Relaxed structures: Fm-3m YN(100) on Fm-3m LiI(100)

8 cells of YN(100) on 5 of LiI(100), with [010] along [01-3]; the film is strained by −3.4% and −3.4% in the plane and +1.6% along its normal. The learned potential PET-MAD placed the film on the substrate, for up to three pairs of terminations. DFT then relaxed up to 6 Å on each side of the interface, with the rest of the substrate held and the rest of the film rigid, and the same atoms of each slab alone.

The interface (35 I, 35 Li, 80 N and 80 Y atoms), relaxed in r2SCAN+rVV10:
230
Lattice="4.2215 8.443 0 -8.443 4.2215 0 0 0 57.6" pbc="T T F"
I -2.106 2.107 7.002
I -6.327 6.328 7.002
I -2.106 6.328 7.002
I 2.116 6.328 7.002
I -2.106 10.55 7.002
Li -8.438 4.223 7.267
Li -4.216 4.223 7.267
Li 0.005 4.223 7.267
Li -4.216 8.444 7.267
Li 0.005 8.444 7.267
Li -2.097 2.118 9.93
Li -6.319 6.339 9.93
Li -2.097 6.339 9.93
Li 2.124 6.339 9.93
Li -2.097 10.561 9.93
I -8.44 4.219 10.061
I -4.218 4.219 10.061
I 0.003 4.219 10.061
I -4.218 8.441 10.061
I 0.003 8.441 10.061
Li 0 0 12.98
I -2.111 2.111 12.98
Li -4.221 4.221 12.98
Li 0 4.221 12.98
I -6.332 6.332 12.98
I -2.111 6.332 12.98
I 2.111 6.332 12.98
Li -4.221 8.443 12.98
Li 0 8.443 12.98
I -2.111 10.554 12.98
I 0 0 15.965
Li -2.111 2.111 15.965
I -4.221 4.221 15.965
I 0 4.221 15.965
Li -6.332 6.332 15.965
Li -2.111 6.332 15.965
Li 2.111 6.332 15.965
I -4.221 8.443 15.965
I 0 8.443 15.965
Li -2.111 10.554 15.965
Li 0 0 18.95
I -2.111 2.111 18.95
Li -4.221 4.221 18.95
Li 0 4.221 18.95
I -6.332 6.332 18.95
I -2.111 6.332 18.95
I 2.111 6.332 18.95
Li -4.221 8.443 18.95
Li 0 8.443 18.95
I -2.111 10.554 18.95
I -4.217 4.209 21.914
I -0.011 4.22 21.906
Li -6.259 6.392 21.929
I -4.218 8.449 21.918
I 0.005 8.439 21.898
I -4.217 12.66 21.898
Li -2.093 2.105 21.972
Li 2.151 6.251 21.956
Li -2.175 6.389 21.963
Li -2.167 10.516 21.98
Li -0.171 8.453 24.634
Li 0.038 4.186 24.699
Li -4.197 4.349 24.699
Li -4.209 12.577 24.659
I -2.059 2.069 24.932
I -6.317 6.306 24.966
I -2.098 6.34 24.997
I 2.03 6.307 24.984
I -2.086 10.641 25.014
Li -4.582 8.43 26.092
N -4.554 8.438 28.075
Y 1.749 5.297 28.341
Y -5.64 6.301 28.323
Y -2.421 7.364 28.333
Y -3.489 10.573 28.348
Y -0.357 1.065 28.397
Y -4.565 3.14 28.395
N 0.698 3.185 28.448
Y -1.414 4.21 28.382
N -3.532 5.252 28.448
Y 0.728 8.443 28.424
N -2.465 2.108 28.516
N -6.686 4.219 28.456
N -0.333 6.326 28.465
N 2.848 7.4 28.482
N -1.383 9.466 28.483
N -0.335 1.055 30.823
Y -2.453 2.11 30.843
N -4.574 3.163 30.823
Y 0.717 3.166 30.809
Y -6.675 4.22 30.819
N -1.399 4.224 30.819
Y -3.514 5.275 30.808
N 1.789 5.264 30.79
N -5.614 6.346 30.786
Y -0.344 6.324 30.822
N -2.473 7.384 30.79
Y 2.83 7.379 30.821
Y -4.563 8.435 30.836
N 0.715 8.43 30.828
Y -1.403 9.488 30.821
N -3.513 10.53 30.791
Y -0.342 1.05 33.312
N -2.453 2.106 33.312
Y -4.564 3.161 33.312
N 0.713 3.161 33.312
N -6.675 4.216 33.312
Y -1.398 4.216 33.312
N -3.509 5.272 33.312
Y 1.768 5.272 33.312
Y -5.619 6.327 33.312
N -0.342 6.327 33.312
Y -2.453 7.382 33.312
N 2.824 7.382 33.312
N -4.564 8.438 33.312
Y 0.713 8.438 33.312
N -1.398 9.493 33.312
Y -3.509 10.549 33.312
N -0.342 1.05 35.794
Y -2.453 2.106 35.794
N -4.564 3.161 35.794
Y 0.713 3.161 35.794
Y -6.675 4.216 35.794
N -1.398 4.216 35.794
Y -3.509 5.272 35.794
N 1.768 5.272 35.794
N -5.619 6.327 35.794
Y -0.342 6.327 35.794
N -2.453 7.382 35.794
Y 2.824 7.382 35.794
Y -4.564 8.438 35.794
N 0.713 8.438 35.794
Y -1.398 9.493 35.794
N -3.509 10.549 35.794
Y -0.342 1.05 38.275
N -2.453 2.106 38.275
Y -4.564 3.161 38.275
N 0.713 3.161 38.275
N -6.675 4.216 38.275
Y -1.398 4.216 38.275
N -3.509 5.272 38.275
Y 1.768 5.272 38.275
Y -5.619 6.327 38.275
N -0.342 6.327 38.275
Y -2.453 7.382 38.275
N 2.824 7.382 38.275
N -4.564 8.438 38.275
Y 0.713 8.438 38.275
N -1.398 9.493 38.275
Y -3.509 10.549 38.275
N -0.342 1.05 40.757
Y -2.453 2.106 40.757
N -4.564 3.161 40.757
Y 0.713 3.161 40.757
Y -6.675 4.216 40.757
N -1.398 4.216 40.757
Y -3.509 5.272 40.757
N 1.768 5.272 40.757
N -5.619 6.327 40.757
Y -0.342 6.327 40.757
N -2.453 7.382 40.757
Y 2.824 7.382 40.757
Y -4.564 8.438 40.757
N 0.713 8.438 40.757
Y -1.398 9.493 40.757
N -3.509 10.549 40.757
Y -0.342 1.05 43.239
N -2.453 2.106 43.239
Y -4.564 3.161 43.239
N 0.713 3.161 43.239
N -6.675 4.216 43.239
Y -1.398 4.216 43.239
N -3.509 5.272 43.239
Y 1.768 5.272 43.239
Y -5.619 6.327 43.239
N -0.342 6.327 43.239
Y -2.453 7.382 43.239
N 2.824 7.382 43.239
N -4.564 8.438 43.239
Y 0.713 8.438 43.239
N -1.398 9.493 43.239
Y -3.509 10.549 43.239
N -0.342 1.05 45.72
Y -2.453 2.106 45.72
N -4.564 3.161 45.72
Y 0.713 3.161 45.72
Y -6.675 4.216 45.72
N -1.398 4.216 45.72
Y -3.509 5.272 45.72
N 1.768 5.272 45.72
N -5.619 6.327 45.72
Y -0.342 6.327 45.72
N -2.453 7.382 45.72
Y 2.824 7.382 45.72
Y -4.564 8.438 45.72
N 0.713 8.438 45.72
Y -1.398 9.493 45.72
N -3.509 10.549 45.72
Y -0.341 1.049 48.209
N -2.454 2.106 48.221
Y -4.563 3.16 48.209
N 0.712 3.161 48.221
N -6.676 4.216 48.221
Y -1.397 4.215 48.209
N -3.51 5.272 48.221
Y 1.769 5.27 48.209
Y -5.618 6.326 48.209
N -0.344 6.327 48.221
Y -2.452 7.381 48.209
N 2.822 7.382 48.221
N -4.565 8.438 48.221
Y 0.714 8.437 48.209
N -1.399 9.493 48.221
Y -3.508 10.547 48.209
N -0.344 1.047 50.586
Y -2.453 2.103 50.646
N -4.565 3.158 50.586
Y 0.713 3.158 50.646
Y -6.675 4.213 50.646
N -1.399 4.213 50.586
Y -3.509 5.269 50.646
N 1.767 5.269 50.586
N -5.621 6.324 50.586
Y -0.343 6.324 50.646
N -2.455 7.379 50.586
Y 2.824 7.38 50.646
Y -4.564 8.435 50.646
N 0.712 8.435 50.586
Y -1.398 9.49 50.646
N -3.51 10.546 50.586

The strained slab of Fm-3m YN(100) alone (80 N and 80 Y atoms), relaxed in r2SCAN+rVV10:
160
Lattice="4.2215 8.443 0 -8.443 4.2215 0 0 0 35.84" pbc="T T F"
Y -0.333 1.048 6.791
Y -4.554 3.16 6.791
Y -1.388 4.215 6.789
Y 1.778 5.27 6.79
Y -5.61 6.325 6.791
Y -2.444 7.38 6.79
Y 0.722 8.436 6.79
Y -3.499 10.547 6.79
N -2.447 2.104 6.851
N 0.72 3.159 6.851
N -6.668 4.215 6.851
N -3.502 5.27 6.85
N -0.336 6.325 6.85
N 2.83 7.381 6.851
N -4.557 8.436 6.851
N -1.391 9.492 6.851
N -0.334 1.051 9.215
Y -2.444 2.105 9.228
N -4.556 3.163 9.215
Y 0.722 3.161 9.228
Y -6.665 4.216 9.228
N -1.39 4.218 9.215
Y -3.5 5.271 9.228
N 1.777 5.273 9.214
N -5.611 6.328 9.215
Y -0.333 6.327 9.227
N -2.444 7.384 9.214
Y 2.833 7.382 9.227
Y -4.555 8.437 9.228
N 0.721 8.439 9.214
Y -1.389 9.492 9.228
N -3.501 10.55 9.215
Y -0.334 1.052 11.718
N -2.444 2.107 11.718
Y -4.555 3.162 11.718
N 0.722 3.162 11.718
N -6.666 4.218 11.718
Y -1.389 4.218 11.718
N -3.5 5.273 11.718
Y 1.777 5.273 11.718
Y -5.61 6.328 11.718
N -0.333 6.329 11.718
Y -2.444 7.384 11.718
N 2.833 7.384 11.718
N -4.555 8.439 11.718
Y 0.722 8.439 11.718
N -1.389 9.495 11.718
Y -3.5 10.55 11.718
N -0.334 1.052 14.199
Y -2.444 2.107 14.199
N -4.555 3.162 14.199
Y 0.722 3.162 14.199
Y -6.666 4.218 14.199
N -1.389 4.218 14.199
Y -3.5 5.273 14.199
N 1.777 5.273 14.199
N -5.61 6.328 14.199
Y -0.333 6.329 14.199
N -2.444 7.384 14.199
Y 2.833 7.384 14.199
Y -4.555 8.439 14.199
N 0.722 8.439 14.199
Y -1.389 9.495 14.199
N -3.5 10.55 14.199
Y -0.334 1.052 16.681
N -2.444 2.107 16.681
Y -4.555 3.162 16.681
N 0.722 3.162 16.681
N -6.666 4.218 16.681
Y -1.389 4.218 16.681
N -3.5 5.273 16.681
Y 1.777 5.273 16.681
Y -5.61 6.328 16.681
N -0.333 6.329 16.681
Y -2.444 7.384 16.681
N 2.833 7.384 16.681
N -4.555 8.439 16.681
Y 0.722 8.439 16.681
N -1.389 9.495 16.681
Y -3.5 10.55 16.681
N -0.334 1.052 19.162
Y -2.444 2.107 19.162
N -4.555 3.162 19.162
Y 0.722 3.162 19.162
Y -6.666 4.218 19.162
N -1.389 4.218 19.162
Y -3.5 5.273 19.162
N 1.777 5.273 19.162
N -5.61 6.328 19.162
Y -0.333 6.329 19.162
N -2.444 7.384 19.162
Y 2.833 7.384 19.162
Y -4.555 8.439 19.162
N 0.722 8.439 19.162
Y -1.389 9.495 19.162
N -3.5 10.55 19.162
Y -0.334 1.052 21.644
N -2.444 2.107 21.644
Y -4.555 3.162 21.644
N 0.722 3.162 21.644
N -6.666 4.218 21.644
Y -1.389 4.218 21.644
N -3.5 5.273 21.644
Y 1.777 5.273 21.644
Y -5.61 6.328 21.644
N -0.333 6.329 21.644
Y -2.444 7.384 21.644
N 2.833 7.384 21.644
N -4.555 8.439 21.644
Y 0.722 8.439 21.644
N -1.389 9.495 21.644
Y -3.5 10.55 21.644
N -0.334 1.052 24.126
Y -2.444 2.107 24.126
N -4.555 3.162 24.126
Y 0.722 3.162 24.126
Y -6.666 4.218 24.126
N -1.389 4.218 24.126
Y -3.5 5.273 24.126
N 1.777 5.273 24.126
N -5.61 6.328 24.126
Y -0.333 6.329 24.126
N -2.444 7.384 24.126
Y 2.833 7.384 24.126
Y -4.555 8.439 24.126
N 0.722 8.439 24.126
Y -1.389 9.495 24.126
N -3.5 10.55 24.126
Y -0.333 1.05 26.614
N -2.446 2.107 26.627
Y -4.554 3.161 26.614
N 0.721 3.162 26.627
N -6.667 4.218 26.627
Y -1.388 4.216 26.614
N -3.501 5.273 26.627
Y 1.778 5.272 26.614
Y -5.609 6.327 26.614
N -0.335 6.328 26.627
Y -2.443 7.383 26.614
N 2.831 7.384 26.627
N -4.556 8.439 26.627
Y 0.723 8.438 26.614
N -1.39 9.495 26.627
Y -3.499 10.549 26.614
N -0.335 1.049 28.991
N -4.556 3.159 28.991
N -1.39 4.215 28.991
N 1.776 5.27 28.991
N -5.612 6.325 28.991
N -2.446 7.381 28.991
N 0.721 8.436 28.991
N -3.501 10.547 28.991
Y -2.444 2.104 29.051
Y 0.722 3.16 29.051
Y -6.666 4.215 29.051
Y -3.5 5.27 29.051
Y -0.334 6.326 29.051
Y 2.833 7.381 29.051
Y -4.555 8.437 29.051
Y -1.389 9.492 29.051
